Relaxed structures: amorphous Ti0.5Zr0.5O1.45N0.36 on 4H-SiC

The learned potential PET-MAD made the insulator by melting and quenching. DFT then relaxed each cell, the stacks only partly.

A periodic stack with two interfaces, and hydrogen caps where the channel is cut (C120H24N14O59Si120Ti17Zr17), relaxed in r2SCAN:
371
Lattice="9.2284 5.328 0 -9.2284 5.328 0 0 0 43.5343" pbc="T T T"
Si -0.013 5.299 0.01
Si -4.602 7.951 0.018
Si 1.512 7.974 0.04
Si 3.076 5.297 0.076
Si -1.574 7.929 0.085
C 0.006 1.746 0.541
C -4.618 4.42 0.585
C -1.534 4.386 0.603
C 1.528 4.41 0.619
C 4.611 4.405 0.642
C -6.159 7.074 0.61
C 3.049 7.086 0.643
C 6.124 7.092 0.593
C -1.579 9.741 0.619
C 1.508 9.757 0.608
C -3.094 7.052 0.659
C -0.006 7.073 0.652
Si 0.005 1.771 2.477
Si -4.612 4.436 2.493
Si -1.538 4.426 2.498
Si 1.534 4.431 2.512
Si 4.619 4.432 2.522
Si 7.681 4.438 2.511
Si -6.155 7.096 2.502
Si -3.082 7.091 2.526
Si 0.003 7.096 2.529
Si 3.072 7.103 2.524
Si 6.146 7.106 2.494
Si 1.532 9.77 2.506
C -1.538 0.888 3.142
C 1.538 0.888 3.142
C -6.152 3.552 3.142
C -3.076 3.552 3.142
C 0 3.552 3.142
C 3.076 3.552 3.142
C 6.152 3.552 3.142
C -4.614 6.216 3.142
C -1.538 6.216 3.142
C 1.538 6.216 3.142
C 4.614 6.216 3.142
C 0 8.88 3.142
Si -1.538 0.888 5.036
Si 1.538 0.888 5.036
Si -6.152 3.552 5.036
Si -3.076 3.552 5.036
Si 0 3.552 5.036
Si 3.076 3.552 5.036
Si 6.152 3.552 5.036
Si -4.614 6.216 5.036
Si -1.538 6.216 5.036
Si 1.538 6.216 5.036
Si 4.614 6.216 5.036
Si 0 8.88 5.036
C -3.076 1.776 5.666
C 0 1.776 5.666
C 3.076 1.776 5.666
C -7.69 4.44 5.666
C -4.614 4.44 5.666
C -1.538 4.44 5.666
C 1.538 4.44 5.666
C 4.614 4.44 5.666
C 7.69 4.44 5.666
C -3.076 7.104 5.666
C 0 7.104 5.666
C 3.076 7.104 5.666
Si -3.076 1.776 7.554
Si 0 1.776 7.554
Si 3.076 1.776 7.554
Si -7.69 4.44 7.554
Si -4.614 4.44 7.554
Si -1.538 4.44 7.554
Si 1.538 4.44 7.554
Si 4.614 4.44 7.554
Si 7.69 4.44 7.554
Si -3.076 7.104 7.554
Si 0 7.104 7.554
Si 3.076 7.104 7.554
C 0 0 8.178
C -4.614 2.664 8.178
C -1.538 2.664 8.178
C 1.538 2.664 8.178
C 4.614 2.664 8.178
C -6.152 5.328 8.178
C -3.076 5.328 8.178
C 0 5.328 8.178
C 3.076 5.328 8.178
C 6.152 5.328 8.178
C -1.538 7.992 8.178
C 1.538 7.992 8.178
Si 0 0 10.071
Si -4.614 2.664 10.071
Si -1.538 2.664 10.071
Si 1.538 2.664 10.071
Si 4.614 2.664 10.071
Si -6.152 5.328 10.071
Si -3.076 5.328 10.071
Si 0 5.328 10.071
Si 3.076 5.328 10.071
Si 6.152 5.328 10.071
Si -1.538 7.992 10.071
Si 1.538 7.992 10.071
C -3.076 1.776 10.702
C 0 1.776 10.702
C 3.076 1.776 10.702
C -7.69 4.44 10.702
C -4.614 4.44 10.702
C -1.538 4.44 10.702
C 1.538 4.44 10.702
C 4.614 4.44 10.702
C 7.69 4.44 10.702
C -3.076 7.104 10.702
C 0 7.104 10.702
C 3.076 7.104 10.702
H -3.076 1.776 11.772
H 0 1.776 11.772
H 3.076 1.776 11.772
H -7.69 4.44 11.772
H -4.614 4.44 11.772
H -1.538 4.44 11.772
H 1.538 4.44 11.772
H 4.614 4.44 11.772
H 7.69 4.44 11.772
H -3.076 7.104 11.772
H 0 7.104 11.772
H 3.076 7.104 11.772
H -3.076 1.776 15.632
H 0 1.776 15.632
H 3.076 1.776 15.632
H -7.69 4.44 15.632
H -4.614 4.44 15.632
H -1.538 4.44 15.632
H 1.538 4.44 15.632
H 4.614 4.44 15.632
H 7.69 4.44 15.632
H -3.076 7.104 15.632
H 0 7.104 15.632
H 3.076 7.104 15.632
C -3.076 1.776 16.702
C 0 1.776 16.702
C 3.076 1.776 16.702
C -7.69 4.44 16.702
C -4.614 4.44 16.702
C -1.538 4.44 16.702
C 1.538 4.44 16.702
C 4.614 4.44 16.702
C 7.69 4.44 16.702
C -3.076 7.104 16.702
C 0 7.104 16.702
C 3.076 7.104 16.702
Si 0 0 17.333
Si -4.614 2.664 17.333
Si -1.538 2.664 17.333
Si 1.538 2.664 17.333
Si 4.614 2.664 17.333
Si -6.152 5.328 17.333
Si -3.076 5.328 17.333
Si 0 5.328 17.333
Si 3.076 5.328 17.333
Si 6.152 5.328 17.333
Si -1.538 7.992 17.333
Si 1.538 7.992 17.333
C 0 0 19.227
C -4.614 2.664 19.227
C -1.538 2.664 19.227
C 1.538 2.664 19.227
C 4.614 2.664 19.227
C -6.152 5.328 19.227
C -3.076 5.328 19.227
C 0 5.328 19.227
C 3.076 5.328 19.227
C 6.152 5.328 19.227
C -1.538 7.992 19.227
C 1.538 7.992 19.227
Si -3.076 1.776 19.85
Si 0 1.776 19.85
Si 3.076 1.776 19.85
Si -7.69 4.44 19.85
Si -4.614 4.44 19.85
Si -1.538 4.44 19.85
Si 1.538 4.44 19.85
Si 4.614 4.44 19.85
Si 7.69 4.44 19.85
Si -3.076 7.104 19.85
Si 0 7.104 19.85
Si 3.076 7.104 19.85
C -3.076 1.776 21.738
C 0 1.776 21.738
C 3.076 1.776 21.738
C -7.69 4.44 21.738
C -4.614 4.44 21.738
C -1.538 4.44 21.738
C 1.538 4.44 21.738
C 4.614 4.44 21.738
C 7.69 4.44 21.738
C -3.076 7.104 21.738
C 0 7.104 21.738
C 3.076 7.104 21.738
Si -1.538 0.888 22.369
Si 1.538 0.888 22.369
Si -6.152 3.552 22.369
Si -3.076 3.552 22.369
Si 0 3.552 22.369
Si 3.076 3.552 22.369
Si 6.152 3.552 22.369
Si -4.614 6.216 22.369
Si -1.538 6.216 22.369
Si 1.538 6.216 22.369
Si 4.614 6.216 22.369
Si 0 8.88 22.369
C -1.538 0.888 24.262
C 1.538 0.888 24.262
C -6.152 3.552 24.262
C -3.076 3.552 24.262
C 0 3.552 24.262
C 3.076 3.552 24.262
C 6.152 3.552 24.262
C -4.614 6.216 24.262
C -1.538 6.216 24.262
C 1.538 6.216 24.262
C 4.614 6.216 24.262
C 0 8.88 24.262
Si -3.076 1.778 24.901
Si -0.003 1.775 24.888
Si 3.076 1.78 24.884
Si -7.691 4.443 24.895
Si -4.614 4.444 24.884
Si -1.533 4.445 24.898
Si 1.54 4.449 24.899
Si 4.618 4.448 24.885
Si 7.694 4.444 24.89
Si -3.071 7.104 24.892
Si 0.009 7.104 24.9
Si 3.076 7.109 24.915
C -3.069 1.799 26.802
C -0.007 1.789 26.772
C 3.076 1.807 26.775
C -7.685 4.47 26.798
C -4.615 4.474 26.773
C -1.523 4.467 26.783
C 1.554 4.479 26.79
C 4.636 4.48 26.762
C 7.709 4.461 26.787
C -3.056 7.121 26.795
C 0.032 7.127 26.791
C 3.084 7.14 26.834
Si 0.006 0.03 27.425
Si -4.594 2.707 27.427
Si -1.528 2.695 27.415
Si 1.51 2.707 27.355
Si 4.626 2.717 27.382
Si -3.065 5.33 27.387
Si -6.152 5.362 27.37
Si 3.103 5.355 27.431
Si 6.176 5.352 27.402
Si -1.496 8.01 27.373
Si 0.022 5.354 27.475
Si 1.547 8.034 27.457
O 1.461 2.704 28.991
O -1.479 2.762 29.031
O -4.528 2.89 29.048
O -1.444 8.005 29.045
N 4.621 2.777 29.091
O -3.11 5.316 29.061
O 6.251 5.3 29.065
O -6.204 5.419 29.069
O 3.255 5.354 29.064
O 1.47 8.164 29.115
O -0.01 10.633 29.093
N 0.028 5.412 29.184
Zr 2.928 2.066 30.085
Zr -3.018 7.208 30.211
Zr -1.099 4.138 30.427
Ti -4.415 4.155 30.391
Zr 4.58 4.795 30.435
Ti 7.753 4.84 30.394
Zr 0.167 7.007 30.464
Zr -7.555 4.556 30.561
O 6.365 3.765 31.097
O -0.085 9.124 31.19
O -5.939 3.719 31.255
O -4.402 6.064 31.263
O -1.566 0.96 31.436
N -1.579 6.216 31.376
O 3.564 3.344 31.512
N -2.997 3.678 31.571
O -7.1 6.285 31.605
O 4.928 6.297 31.698
O 0.073 3.694 31.955
O 1.374 6.725 32.026
Ti -2.914 1.882 32.308
Zr -2.98 5.607 32.929
Ti 3.264 2.062 33.123
Ti 0.446 4.112 33.707
Ti 1.753 7.175 33.721
N 2.354 3.489 33.905
N -4.216 7.144 33.933
O -2.575 1.803 34.145
O -1.408 5.035 34.103
O 3.407 6.481 34.05
O -3.935 4.231 34.182
O 2.153 9.001 34.204
O 8.713 5.167 34.446
O -6.737 6.285 34.523
O -0.022 7.805 34.629
N 1.152 5.604 34.851
O -0.032 2.9 34.96
Ti 2.933 5.046 35.106
O 5.536 4.416 35.333
Zr -5.534 4.639 35.345
Ti 0.559 9.357 35.292
Zr -2.38 3.579 35.525
Zr 7.099 5.62 35.53
Ti 1.73 2.303 35.622
Ti -3.978 7.846 35.729
Ti -0.549 6.268 35.969
N -2.255 7.365 36.345
N 3.047 3.458 36.451
O -5.034 6.299 36.605
O -1.23 4.78 36.66
O 2.132 9.319 36.746
O 0.898 1.19 36.78
O -2.333 1.889 36.822
N -4.15 3.849 36.808
O 3.336 6.132 36.803
O -0.771 9.709 36.889
O 0.487 7.049 37.261
Ti -1.88 8.392 37.91
O 5.664 3.705 38.003
Zr 3.807 4.508 38.044
Zr 2.312 7.503 37.982
Ti -4.98 5.277 38.211
Ti -3.384 2.756 38.323
Zr -8.616 5.446 38.391
O -5.284 3.419 39.044
O -6.628 5.793 38.997
O -2.503 3.999 39.182
O -4.155 6.269 39.436
O -1.374 7.295 39.392
O 1.34 8.814 39.435
O -1.171 9.901 39.42
O -0.213 1.553 39.497
O 2.913 3.323 39.469
O 0.112 4.867 39.452
N 2.978 6.047 39.494
N 5.934 6.579 39.536
Zr -1.636 5.424 40.299
Ti -1.617 1.033 40.535
Zr 1.648 4.591 40.57
Zr -5.771 7.005 40.615
Zr -0.319 8.64 40.731
Ti -6.256 3.625 40.827
Ti 4.518 6.288 40.812
O -1.567 2.416 41.819
O 1.768 2.745 41.81
N -6.199 5.218 41.754
N 4.285 7.92 41.757
O -0.284 10.463 41.836
O -2.888 5.258 41.882
O 0.021 5.298 41.893
O 6.007 5.424 41.86
O -4.593 7.881 41.925
O 1.464 8.102 41.898
O 3.138 5.297 41.972
O -1.542 7.789 41.999
Si -1.554 2.61 43.458
Si 1.567 2.647 43.464
Si -6.165 5.295 43.503
Si -3.053 5.287 43.493
Si 6.11 5.31 43.516
Si 4.567 7.976 43.498
Si -0.054 10.611 43.493

A periodic stack with two interfaces, and hydrogen caps where the channel is cut (C120H24N14O59Si120Ti17Zr17), relaxed in r2SCAN:
371
Lattice="9.2284 5.328 0 -9.2284 5.328 0 0 0 43.425" pbc="T T T"
Si 1.542 2.664 0.006
Si -6.143 5.291 0.028
Si -3.082 5.281 0.018
Si 0.021 5.29 0.01
Si 4.622 7.954 0.006
Si -1.53 2.646 0.087
C 4.652 4.403 0.5
C 0.015 1.751 0.625
C -4.608 4.407 0.636
C -1.53 4.426 0.64
C 1.559 4.43 0.646
C -6.144 7.084 0.593
C -3.056 7.068 0.604
C 0.021 7.076 0.614
C 3.073 7.074 0.59
C 6.16 7.084 0.646
C -1.513 9.75 0.605
C 1.548 9.742 0.633
Si 0.005 1.768 2.516
Si -4.612 4.433 2.521
Si -1.537 4.441 2.529
Si 1.542 4.442 2.521
Si 4.623 4.43 2.466
Si -6.15 7.103 2.498
Si -3.074 7.098 2.501
Si 0.007 7.098 2.509
Si 3.071 7.097 2.499
Si 6.152 7.098 2.522
Si -1.534 9.766 2.499
Si 1.536 9.762 2.516
C -1.538 0.888 3.142
C 1.538 0.888 3.142
C -6.152 3.552 3.142
C -3.076 3.552 3.142
C 0 3.552 3.142
C 3.076 3.552 3.142
C 6.152 3.552 3.142
C -4.614 6.216 3.142
C -1.538 6.216 3.142
C 1.538 6.216 3.142
C 4.614 6.216 3.142
C 0 8.88 3.142
Si -1.538 0.888 5.036
Si 1.538 0.888 5.036
Si -6.152 3.552 5.036
Si -3.076 3.552 5.036
Si 0 3.552 5.036
Si 3.076 3.552 5.036
Si 6.152 3.552 5.036
Si -4.614 6.216 5.036
Si -1.538 6.216 5.036
Si 1.538 6.216 5.036
Si 4.614 6.216 5.036
Si 0 8.88 5.036
C -3.076 1.776 5.666
C 0 1.776 5.666
C 3.076 1.776 5.666
C -7.69 4.44 5.666
C -4.614 4.44 5.666
C -1.538 4.44 5.666
C 1.538 4.44 5.666
C 4.614 4.44 5.666
C 7.69 4.44 5.666
C -3.076 7.104 5.666
C 0 7.104 5.666
C 3.076 7.104 5.666
Si -3.076 1.776 7.554
Si 0 1.776 7.554
Si 3.076 1.776 7.554
Si -7.69 4.44 7.554
Si -4.614 4.44 7.554
Si -1.538 4.44 7.554
Si 1.538 4.44 7.554
Si 4.614 4.44 7.554
Si 7.69 4.44 7.554
Si -3.076 7.104 7.554
Si 0 7.104 7.554
Si 3.076 7.104 7.554
C 0 0 8.178
C -4.614 2.664 8.178
C -1.538 2.664 8.178
C 1.538 2.664 8.178
C 4.614 2.664 8.178
C -6.152 5.328 8.178
C -3.076 5.328 8.178
C 0 5.328 8.178
C 3.076 5.328 8.178
C 6.152 5.328 8.178
C -1.538 7.992 8.178
C 1.538 7.992 8.178
Si 0 0 10.071
Si -4.614 2.664 10.071
Si -1.538 2.664 10.071
Si 1.538 2.664 10.071
Si 4.614 2.664 10.071
Si -6.152 5.328 10.071
Si -3.076 5.328 10.071
Si 0 5.328 10.071
Si 3.076 5.328 10.071
Si 6.152 5.328 10.071
Si -1.538 7.992 10.071
Si 1.538 7.992 10.071
C -3.076 1.776 10.702
C 0 1.776 10.702
C 3.076 1.776 10.702
C -7.69 4.44 10.702
C -4.614 4.44 10.702
C -1.538 4.44 10.702
C 1.538 4.44 10.702
C 4.614 4.44 10.702
C 7.69 4.44 10.702
C -3.076 7.104 10.702
C 0 7.104 10.702
C 3.076 7.104 10.702
H -3.076 1.776 11.772
H 0 1.776 11.772
H 3.076 1.776 11.772
H -7.69 4.44 11.772
H -4.614 4.44 11.772
H -1.538 4.44 11.772
H 1.538 4.44 11.772
H 4.614 4.44 11.772
H 7.69 4.44 11.772
H -3.076 7.104 11.772
H 0 7.104 11.772
H 3.076 7.104 11.772
H -3.076 1.776 15.632
H 0 1.776 15.632
H 3.076 1.776 15.632
H -7.69 4.44 15.632
H -4.614 4.44 15.632
H -1.538 4.44 15.632
H 1.538 4.44 15.632
H 4.614 4.44 15.632
H 7.69 4.44 15.632
H -3.076 7.104 15.632
H 0 7.104 15.632
H 3.076 7.104 15.632
C -3.076 1.776 16.702
C 0 1.776 16.702
C 3.076 1.776 16.702
C -7.69 4.44 16.702
C -4.614 4.44 16.702
C -1.538 4.44 16.702
C 1.538 4.44 16.702
C 4.614 4.44 16.702
C 7.69 4.44 16.702
C -3.076 7.104 16.702
C 0 7.104 16.702
C 3.076 7.104 16.702
Si 0 0 17.333
Si -4.614 2.664 17.333
Si -1.538 2.664 17.333
Si 1.538 2.664 17.333
Si 4.614 2.664 17.333
Si -6.152 5.328 17.333
Si -3.076 5.328 17.333
Si 0 5.328 17.333
Si 3.076 5.328 17.333
Si 6.152 5.328 17.333
Si -1.538 7.992 17.333
Si 1.538 7.992 17.333
C 0 0 19.227
C -4.614 2.664 19.227
C -1.538 2.664 19.227
C 1.538 2.664 19.227
C 4.614 2.664 19.227
C -6.152 5.328 19.227
C -3.076 5.328 19.227
C 0 5.328 19.227
C 3.076 5.328 19.227
C 6.152 5.328 19.227
C -1.538 7.992 19.227
C 1.538 7.992 19.227
Si -3.076 1.776 19.85
Si 0 1.776 19.85
Si 3.076 1.776 19.85
Si -7.69 4.44 19.85
Si -4.614 4.44 19.85
Si -1.538 4.44 19.85
Si 1.538 4.44 19.85
Si 4.614 4.44 19.85
Si 7.69 4.44 19.85
Si -3.076 7.104 19.85
Si 0 7.104 19.85
Si 3.076 7.104 19.85
C -3.076 1.776 21.738
C 0 1.776 21.738
C 3.076 1.776 21.738
C -7.69 4.44 21.738
C -4.614 4.44 21.738
C -1.538 4.44 21.738
C 1.538 4.44 21.738
C 4.614 4.44 21.738
C 7.69 4.44 21.738
C -3.076 7.104 21.738
C 0 7.104 21.738
C 3.076 7.104 21.738
Si -1.538 0.888 22.369
Si 1.538 0.888 22.369
Si -6.152 3.552 22.369
Si -3.076 3.552 22.369
Si 0 3.552 22.369
Si 3.076 3.552 22.369
Si 6.152 3.552 22.369
Si -4.614 6.216 22.369
Si -1.538 6.216 22.369
Si 1.538 6.216 22.369
Si 4.614 6.216 22.369
Si 0 8.88 22.369
C -1.538 0.888 24.262
C 1.538 0.888 24.262
C -6.152 3.552 24.262
C -3.076 3.552 24.262
C 0 3.552 24.262
C 3.076 3.552 24.262
C 6.152 3.552 24.262
C -4.614 6.216 24.262
C -1.538 6.216 24.262
C 1.538 6.216 24.262
C 4.614 6.216 24.262
C 0 8.88 24.262
Si 0.001 1.775 24.895
Si 3.075 1.781 24.895
Si -7.694 4.446 24.9
Si -4.614 4.449 24.886
Si -1.54 4.437 24.901
Si 1.537 4.442 24.894
Si 4.61 4.446 24.897
Si 7.686 4.444 24.917
Si -3.075 7.108 24.89
Si -0.006 7.106 24.9
Si 3.069 7.111 24.902
Si 6.148 7.104 24.887
C -3.106 1.8 26.762
C -0.007 1.794 26.776
C 3.069 1.808 26.774
C -1.553 4.442 26.803
C -7.706 4.47 26.792
C -4.622 4.486 26.774
C 1.526 4.468 26.781
C 4.589 4.471 26.789
C 7.665 4.465 26.845
C -3.081 7.13 26.782
C -0.025 7.122 26.795
C 3.05 7.146 26.821
Si -0.008 0.037 27.441
Si -4.618 2.723 27.368
Si -1.558 2.65 27.403
Si 1.528 2.69 27.421
Si 4.6 2.691 27.403
Si -0.017 5.339 27.431
Si -6.168 5.374 27.415
Si -3.077 5.361 27.387
Si 3.051 5.358 27.392
Si -1.557 8.003 27.43
Si 1.488 8.036 27.432
Si 6.1 5.379 27.458
O -1.593 2.42 29.018
O -4.623 2.837 29.02
O 4.716 2.759 29.029
N 1.548 2.706 29.131
N -0.026 5.327 29.146
N -6.158 5.44 29.134
O -3.069 5.419 29.052
O 3.004 5.436 29.078
O -1.566 7.982 29.146
O 1.274 8.146 29.07
N -0.029 0.04 29.216
N 6.004 5.449 29.203
Ti -1.61 0.937 30.171
Ti 0.01 8.941 30.201
Zr 1.69 1.063 30.324
Zr 1.462 4.44 30.285
Zr -4.661 4.773 30.339
Zr 5.874 3.675 30.371
Zr 4.195 6.632 30.409
Zr -1.436 5.928 30.507
O -5.498 3.194 31.285
N 7.688 4.469 31.308
O -2.686 4.463 31.394
O 6.016 7.061 31.394
O -0.66 1.929 31.518
O 4.609 4.759 31.541
O -3.169 7.17 31.536
O -0.336 7.411 31.578
O 1.047 9.744 31.599
O 1.988 2.697 31.739
O -0.031 4.868 31.701
N 2.401 6.121 31.75
O -5.854 5.779 31.833
Ti -2.087 2.902 32.183
Ti 0.83 6.204 32.798
Zr 2.584 9.13 32.857
Ti -0.702 9.302 32.969
Ti 2.614 1.899 33.215
Zr 3.777 5.39 33.332
Ti -3.445 7.434 33.34
O 4.091 2.964 33.62
O 3.813 7.562 33.739
N 0.949 8.087 33.769
O -2.127 8.532 33.86
N -2.609 3.068 34.04
O -6.959 5.467 34.099
O 1.989 5.264 34.176
O -0.528 5.217 34.267
O 8.486 5.363 34.306
O -3.311 5.978 34.312
O 1.347 2.52 34.46
O 5.421 5.787 34.519
Ti -2.107 4.648 34.937
Ti -4.134 2.419 35.121
Zr 0.929 0.808 35.621
Ti 6.927 5.467 35.638
Ti 1.333 7.897 35.685
Zr 0.959 4.31 35.785
O -3.796 4.01 36.228
N 3.104 7.916 36.396
O -1.083 4.088 36.482
O 0.6 9.346 36.526
O 0.804 6.414 36.603
O 6.143 6.959 36.556
O 6.276 4.169 36.726
O -0.848 0.663 36.803
O 2.657 4.661 36.791
O -6.647 5.811 36.895
O 1.035 2.459 36.961
Zr -5.423 4.289 37.616
Zr -2.382 3.246 37.885
Zr 2.557 6.305 37.879
Ti -0.319 9.986 38.146
Ti 1.964 1.714 38.396
Ti 5.625 4.296 38.453
O -3.628 4.656 38.691
O 4.256 5.507 38.941
O -3.884 7.963 38.957
N 0.601 0.574 39.179
O 7.306 4.727 39.165
N 3.284 8.266 39.212
O 0.433 8.599 39.215
O 2.332 3.208 39.339
O -5.909 5.779 39.303
N -2.999 1.97 39.445
O -0.865 3.452 39.382
O 1.333 5.849 39.485
O -1.793 6.088 39.841
Ti 4.539 7.146 40.127
Zr -4.019 6.36 40.198
Zr -7.322 4.444 40.403
Zr -1.436 1.066 40.522
Zr -0.143 7.101 40.473
Ti 1.758 4.325 40.692
Ti -1.483 4.428 40.777
N 0.021 5.186 41.666
O 3.007 5.236 41.717
O -9.113 5.343 41.743
O 6.438 5.521 41.742
O -4.507 7.597 41.708
O 1.429 8.072 41.727
O 1.507 2.848 41.809
O -3.093 5.129 41.773
O -6.145 5.179 41.823
O -1.404 7.926 41.797
O 4.597 7.862 41.814
O -1.506 2.709 41.852
Si -4.585 7.906 43.323
Si 3.089 5.294 43.386
Si 6.213 5.332 43.364
Si -1.515 7.97 43.415
Si 1.539 7.982 43.399
Si 0.035 10.629 43.398
